Relaxed structures: I41/amd Sn(101) on P-3m1 Ti2O(0001)

3 cells of Sn(101) on 8 of Ti2O(0001), with [010] along [11-20]; the film is strained by +2.4% and +1.0% in the plane and −1.4% along its normal. The learned potential PET-MAD placed the film on the substrate, for up to three pairs of terminations. DFT then relaxed up to 6 Å on each side of the interface, with the rest of the substrate held and the rest of the film rigid, and the same atoms of each slab alone.

The interface (O24Sn30Ti48), relaxed in r2SCAN+rVV10:
102
Lattice="-5.8963 0 0 2.9481 -10.2126 0 0 0 40.32" pbc="T T F"
O -0.001 -10.21 6.984
O 2.947 -10.21 6.984
O -1.475 -7.657 6.984
O 1.473 -7.657 6.984
O -2.949 -5.103 6.984
O -0.001 -5.103 6.984
O -4.423 -2.55 6.984
O -1.475 -2.55 6.984
Ti -2.949 -8.508 7.87
Ti -0.001 -8.508 7.87
Ti -1.475 -5.955 7.87
Ti 1.473 -5.955 7.87
Ti -2.949 -3.401 7.87
Ti -0.001 -3.401 7.87
Ti -4.423 -0.848 7.87
Ti -1.475 -0.848 7.87
Ti -1.474 -9.363 10.219
Ti 1.475 -9.363 10.219
Ti -2.948 -6.81 10.219
Ti 0 -6.81 10.219
Ti -4.422 -4.257 10.219
Ti -1.474 -4.257 10.219
Ti -2.948 -1.703 10.219
Ti 0 -1.703 10.219
O -1.474 -7.66 11.482
O 1.474 -7.66 11.482
O -2.948 -5.106 11.482
O 0 -5.106 11.482
O -4.422 -2.553 11.482
O -1.474 -2.553 11.482
O -2.948 0 11.482
O 0 0 11.482
Ti -2.948 -8.511 12.779
Ti 0 -8.511 12.779
Ti -1.474 -5.957 12.779
Ti 1.474 -5.957 12.779
Ti -2.948 -3.404 12.779
Ti 0 -3.404 12.779
Ti -4.422 -0.851 12.779
Ti -1.474 -0.851 12.779
Ti -1.467 -9.347 15.004
Ti 1.481 -9.347 15.006
Ti -2.95 -6.806 15.011
Ti 0 -6.805 15.011
Ti -4.422 -4.256 15.005
Ti -1.473 -4.256 15.004
Ti -2.944 -1.694 15
Ti 0.006 -1.694 14.999
O -2.932 -10.187 16.296
O -0.002 -10.186 16.295
O 1.486 -7.65 16.325
O -1.458 -7.649 16.323
O -2.962 -5.116 16.302
O -0.012 -5.11 16.304
O -1.46 -2.554 16.276
O -4.416 -2.547 16.279
Ti -2.896 -8.512 17.645
Ti 0.04 -8.515 17.648
Ti -1.51 -5.948 17.627
Ti 1.437 -5.948 17.632
Ti -2.938 -3.394 17.56
Ti 0.01 -3.389 17.582
Ti -4.416 -0.842 17.591
Ti -1.47 -0.841 17.551
Ti -2.919 -1.723 19.732
Ti -0.031 -1.673 19.746
Ti 1.591 -9.394 19.819
Ti -3.109 -6.792 19.846
Ti -0.139 -6.822 19.842
Ti -4.321 -4.174 19.816
Ti -1.405 -4.186 19.799
Ti -1.381 -9.441 19.899
Sn -4.484 -1.94 22.129
Sn -1.585 -1.02 22.134
Sn 0.701 -8.196 22.224
Sn -2.231 -7.982 22.214
Sn -2.675 -4.997 22.216
Sn 0.255 -5.031 22.155
Sn -2.077 -8.713 25.033
Sn -1.887 -1.728 24.985
Sn -4.833 -1.434 25.05
Sn 0.641 -5.205 25.062
Sn 0.862 -8.124 25.225
Sn -2.3 -4.625 25.188
Sn 0.868 -10.211 27.501
Sn -2.08 -6.807 27.501
Sn 0.868 -3.402 27.501
Sn -2.08 -9.795 28.181
Sn 0.868 -6.391 28.181
Sn -2.08 -2.987 28.181
Sn 0.862 -8.57 30.395
Sn -2.086 -5.165 30.395
Sn -5.034 -1.761 30.395
Sn -2.085 -8.216 30.87
Sn 0.863 -4.812 30.87
Sn -2.085 -1.408 30.87
Sn 0.862 -6.975 33.046
Sn -2.086 -3.571 33.046
Sn -5.034 -0.167 33.046
Sn 0.862 -9.912 33.407
Sn -2.086 -6.508 33.407
Sn 0.862 -3.103 33.407

The strained slab of I41/amd Sn(101) alone (Sn30), relaxed in r2SCAN+rVV10:
30
Lattice="-5.8963 0 0 2.9481 -10.2126 0 0 0 25.6" pbc="T T F"
Sn -2.062 -10.025 7.286
Sn 0.884 -6.62 7.286
Sn -2.059 -3.216 7.284
Sn 0.886 -9.577 7.538
Sn -2.064 -6.173 7.545
Sn -5.008 -2.768 7.544
Sn -2.067 -8.198 9.767
Sn 0.884 -4.792 9.766
Sn -2.063 -1.385 9.764
Sn 0.888 -7.917 10.247
Sn -2.057 -4.51 10.248
Sn -5.004 -1.107 10.25
Sn 0.916 -10.104 12.462
Sn -2.032 -6.7 12.462
Sn 0.916 -3.296 12.462
Sn -2.032 -9.688 13.142
Sn 0.917 -6.284 13.142
Sn -2.032 -2.88 13.142
Sn 0.91 -8.463 15.356
Sn -2.038 -5.059 15.356
Sn -4.986 -1.654 15.356
Sn -2.037 -8.11 15.831
Sn 0.911 -4.705 15.831
Sn -2.037 -1.301 15.831
Sn 0.91 -6.868 18.006
Sn -2.038 -3.464 18.006
Sn -4.986 -0.06 18.006
Sn 0.91 -9.805 18.368
Sn -2.038 -6.401 18.368
Sn -4.987 -2.997 18.368
